Relaxed structures from a DFT study of interstitial H in amorphous Ga-Zn oxide (Ga:Zn = 1:1)

They can include metastable forms and reference structures, such as a clean host or a free molecule. Learned potentials proposed many of the starting structures, and made any amorphous part.

A periodic cell (Ga36HO90Zn36, charge -1), relaxed in HSE06:
163
Lattice="12.613 0 0 0 12.613 0 0 0 12.613" pbc="T T T"
O 12.092 10.703 0.043
O 10.269 0.739 0.145
O 4.371 8.892 0.205
Zn 6.185 6.923 0.415
O 12.585 7.484 0.603
O 8.58 10.968 0.578
O 6.602 1.118 0.835
Zn 6.755 3.055 0.881
O 6.935 8.641 1.029
O 3.977 0.24 1.114
O 0.851 3.205 1.138
Zn 9.091 5.218 1.181
Zn 3.836 2.156 1.267
O 11.129 5.112 1.344
Zn 8.9 8.697 1.347
Zn 0.332 1.355 1.511
Zn 9.402 1.808 1.544
O 8.493 3.464 1.454
Zn 2.603 11.471 1.511
Ga 4.424 5.279 1.717
Ga 12.125 11.057 1.82
Ga 3.467 9.338 1.922
Ga 5.588 0.016 1.982
O 5.198 3.576 1.96
O 0.925 12.29 2.242
O 5.852 6.314 2.259
Ga 0.518 7.856 2.312
O 11.285 2.008 2.407
O 2.808 5.261 2.433
O 8.791 6.738 2.409
Ga 8.74 11.47 2.352
Ga 1.873 3.77 2.574
Ga 11.517 3.805 2.585
O 2.315 7.99 2.605
O 10.653 11.69 2.626
O 6.753 11.43 2.699
O 12.441 9.521 2.814
O 2.769 2.216 2.876
Zn 6.583 9.508 2.922
O 8.723 0.642 2.986
O 8.767 9.672 3.035
O 4.71 9.206 3.324
Ga 7.199 6.721 3.435
Zn 10.426 6.357 3.52
O 5.278 0.949 3.619
O 12.341 6.72 3.559
Zn 10.656 0.646 3.74
O 0.419 3.994 3.683
Zn 5.921 3.744 3.767
O 10.297 4.362 3.918
Zn 7.194 0.81 4.151
Zn 1.564 12.538 4.166
Ga 3.817 1.816 4.384
Zn 2.539 7.656 4.472
O 7.094 8.241 4.483
O 6.974 5.298 4.576
Ga 12.316 9.985 4.623
Zn 8.559 4.045 4.698
Ga 0.525 5.529 4.739
Ga 8.971 8.94 4.744
O 7.264 2.669 4.784
O 2.953 11.208 4.788
Ga 4.326 10.013 4.905
O 12.53 11.816 4.894
O 4.496 3.411 5.108
O 9.653 7.225 5.063
O 10.608 9.863 5.195
O 2.445 1.173 5.34
O 2.186 5.958 5.255
O 0.844 8.79 5.394
O 10.481 1.603 5.46
Zn 10.963 3.476 5.707
H 2.726 11.39 5.737
O 7.782 12.568 5.849
O 3.539 8.614 5.898
O 5.71 10.553 5.931
Zn 3.316 4.675 6.11
O 12.207 4.859 6.171
Zn 6.047 2.689 6.349
Zn 12.07 0.219 6.417
Zn 6.435 5.704 6.421
O 8.432 9.655 6.431
O 9.339 4.555 6.526
Zn 6.697 8.851 6.515
Ga 9.202 0.837 6.572
Ga 9.36 6.421 6.662
Ga 1.911 9.262 6.766
Ga 6.247 12.084 6.766
O 5.267 1.058 6.881
Ga 10.024 10.387 6.853
Zn 2.204 1.667 7.203
O 7.692 6.943 7.216
O 2.047 10.979 7.207
O 4.593 5.806 7.261
O 10.348 12.146 7.308
O 0.282 1.544 7.351
O 2.499 3.609 7.474
O 6.577 4.088 7.543
Zn 4.044 7.647 7.649
O 10.796 6.737 7.841
Ga 12.009 5.337 7.904
O 8.624 1.841 7.956
Zn 8.441 3.766 8.097
O 2.205 8.171 8.207
O 5.679 8.565 8.185
O 11.032 9.727 8.197
O 6.024 11.947 8.608
O 3.053 0.594 8.687
Ga 4.858 0.91 8.748
Ga 5.134 4.709 8.73
O 11.261 3.908 8.768
O 0.882 5.78 8.888
Ga 2.334 11.515 8.917
Zn 12.35 2.193 8.993
Ga 10.752 8.152 9.041
Ga 2.057 4.281 9.078
Zn 7.101 7.482 9.09
O 4.832 2.875 9.174
Zn 5.513 10.185 9.31
Zn 11.415 11.382 9.314
Zn 9.13 1.03 9.544
Ga 1.198 7.505 9.578
O 9.039 7.879 9.723
O 0.666 11.534 9.708
O 6.298 5.776 9.765
O 11.042 0.969 9.905
O 3.67 10.594 9.918
O 8.77 4.121 10.041
O 3.506 5.036 9.962
O 1.21 2.996 10.068
O 12.216 8.22 10.17
Ga 10.582 4.275 10.437
O 9.941 10.947 10.528
O 6.757 9.262 10.701
O 5.031 0.912 10.804
Ga 7.27 4.758 10.93
Zn 8.695 9.515 10.856
O 8.151 0.382 10.994
Ga 4.617 2.787 10.986
O 2.382 7.613 10.974
O 10.983 5.893 11.209
Zn 9.356 6.903 11.437
Zn 3.051 9.393 11.424
Ga 2.985 5.961 11.538
Ga 11.432 1.525 11.62
O 6.222 3.447 11.645
Zn 0.713 11.821 11.598
Zn 3.941 12.046 11.635
O 11.443 3.316 11.698
Ga 6.553 0.352 11.784
Ga 1.336 3.141 11.918
O 1.318 5.131 11.968
Ga 9.435 11.946 11.961
O 0.547 1.139 12.136
Zn 11.756 8.889 12.059
O 3.243 2.902 12.171
O 2.38 11.113 12.171
O 7.855 5.927 12.257
O 9.823 8.53 12.324
O 5.726 11.401 12.262
Ga 6.037 9.633 12.378
Ga 12.257 5.756 12.591
O 4.472 5.91 12.594

A periodic cell (Ga36O90Zn36), relaxed in r2SCAN:
162
Lattice="12.613 0 0 0 12.613 0 0 0 12.613" pbc="T T T"
O 2.435 10.877 0.057
O 10.348 0.645 0.168
O 4.44 8.724 0.177
Zn 6.186 6.911 0.26
O 0.019 7.495 0.538
O 8.636 10.928 0.66
O 6.566 1.147 0.814
Zn 6.798 3.064 0.841
O 6.95 8.591 1.032
O 0.824 3.188 1.111
Zn 9.072 5.248 1.142
O 3.946 0.172 1.25
Zn 3.826 2.116 1.307
O 11.108 5.17 1.32
Zn 8.908 8.791 1.296
O 8.53 3.475 1.401
Zn 0.345 1.348 1.533
Zn 9.453 1.827 1.454
Ga 4.354 5.228 1.637
Ga 12.043 11.056 1.783
O 5.25 3.651 1.928
Ga 4.089 8.257 1.937
Ga 5.631 0.04 2.004
Zn 2.584 11.571 2.06
O 0.789 12.245 2.076
O 2.707 5.308 2.278
O 5.379 6.726 2.281
Ga 0.533 7.87 2.252
O 11.275 2.037 2.383
O 8.639 6.718 2.381
Ga 8.794 11.524 2.418
Ga 1.824 3.788 2.549
Ga 11.474 3.835 2.549
O 2.37 8.065 2.581
O 12.448 9.517 2.781
O 6.838 11.55 2.811
O 10.663 11.652 2.796
O 2.773 2.278 2.909
O 8.767 0.736 2.954
Zn 6.696 9.636 2.987
O 4.793 9.449 3.09
O 8.761 9.662 3.051
Ga 7.033 6.813 3.365
Zn 10.373 6.399 3.453
O 12.323 6.765 3.517
O 5.308 1.097 3.576
Zn 10.673 0.727 3.739
O 0.374 4.018 3.656
Zn 5.88 3.637 3.76
O 10.251 4.413 3.876
O 2.919 11.207 3.965
Zn 7.223 0.853 4.124
Ga 3.782 1.806 4.405
O 6.833 5.331 4.431
Zn 2.354 7.75 4.512
O 7.014 8.279 4.49
Zn 8.493 4.136 4.609
Ga 12.251 10.023 4.584
Ga 0.467 5.547 4.714
Ga 4.201 10.162 4.696
O 7.277 2.702 4.83
Ga 8.948 8.933 4.774
O 9.614 7.212 5.026
O 4.462 3.43 5.114
O 12.595 11.77 5.068
O 2.144 5.99 5.199
O 10.565 9.86 5.224
Zn 1.857 12.075 5.333
O 0.817 8.844 5.388
O 10.463 1.634 5.486
O 2.656 1.126 5.591
Zn 10.869 3.526 5.674
O 3.505 8.751 5.78
O 5.585 10.633 5.792
O 7.73 12.57 5.811
Zn 3.278 4.708 6.069
O 12.155 4.87 6.147
Zn 6.367 5.708 6.332
Zn 6.004 2.709 6.362
Zn 6.574 8.947 6.446
Zn 11.918 0.273 6.453
O 9.262 4.556 6.485
O 8.37 9.655 6.451
Ga 9.103 0.893 6.554
Ga 9.305 6.42 6.638
Ga 1.906 9.341 6.749
Ga 6.187 12.089 6.73
O 5.281 1.085 6.942
Ga 9.963 10.432 6.874
O 7.622 6.941 7.141
O 4.546 5.846 7.213
O 2.095 11.067 7.198
O 10.217 12.196 7.319
O 0.349 1.411 7.431
Zn 2.252 1.74 7.36
O 2.464 3.673 7.464
O 6.523 4.133 7.523
Zn 4.026 7.684 7.572
O 10.75 6.746 7.805
Ga 11.963 5.343 7.889
O 8.581 1.831 8.014
Zn 8.384 3.755 8.073
O 2.217 8.247 8.181
O 5.634 8.613 8.151
O 11.034 9.775 8.191
O 5.976 11.883 8.585
O 11.252 3.881 8.742
Ga 5.073 4.723 8.708
O 3.055 0.602 8.796
Ga 4.872 0.881 8.795
O 0.842 5.834 8.852
Zn 12.33 2.18 8.987
Zn 7.067 7.459 8.986
Ga 10.719 8.172 8.993
Ga 2.352 11.528 8.993
Ga 1.994 4.329 9.068
O 4.82 2.863 9.198
Zn 5.439 10.175 9.352
Zn 11.533 11.299 9.449
Zn 9.177 0.823 9.484
Ga 1.182 7.555 9.539
O 6.232 5.814 9.749
O 8.994 7.862 9.668
O 11.097 0.829 9.876
O 3.471 5.077 9.902
O 0.776 11.358 9.923
O 1.196 3.005 10.049
O 8.743 4.203 9.979
O 12.182 8.228 10.136
O 3.639 10.634 10.122
Ga 10.55 4.226 10.419
O 9.923 10.898 10.498
O 6.721 9.293 10.705
Zn 8.661 9.49 10.776
O 5.016 0.832 10.861
Ga 7.228 4.763 10.869
O 8.181 0.296 11.015
Ga 4.634 2.718 11.008
O 2.356 7.62 10.959
O 10.975 5.858 11.177
Zn 9.341 6.867 11.378
Ga 2.955 5.948 11.484
Ga 11.487 1.424 11.588
O 6.226 3.441 11.629
Zn 2.967 9.347 11.564
O 11.352 3.219 11.68
Ga 6.571 0.305 11.789
Zn 0.876 11.724 11.844
Ga 1.357 3.077 11.905
O 1.313 5.098 11.929
Zn 3.9 11.95 11.903
Zn 11.724 8.877 12.01
Ga 9.491 11.857 11.988
O 0.628 1.116 12.089
O 3.267 2.872 12.209
O 7.802 5.929 12.225
O 9.796 8.493 12.276
Ga 6.086 9.628 12.406
Ga 12.262 5.757 12.55
O 4.471 5.889 12.528
O 5.746 11.389 12.463
O 11.956 10.698 12.606
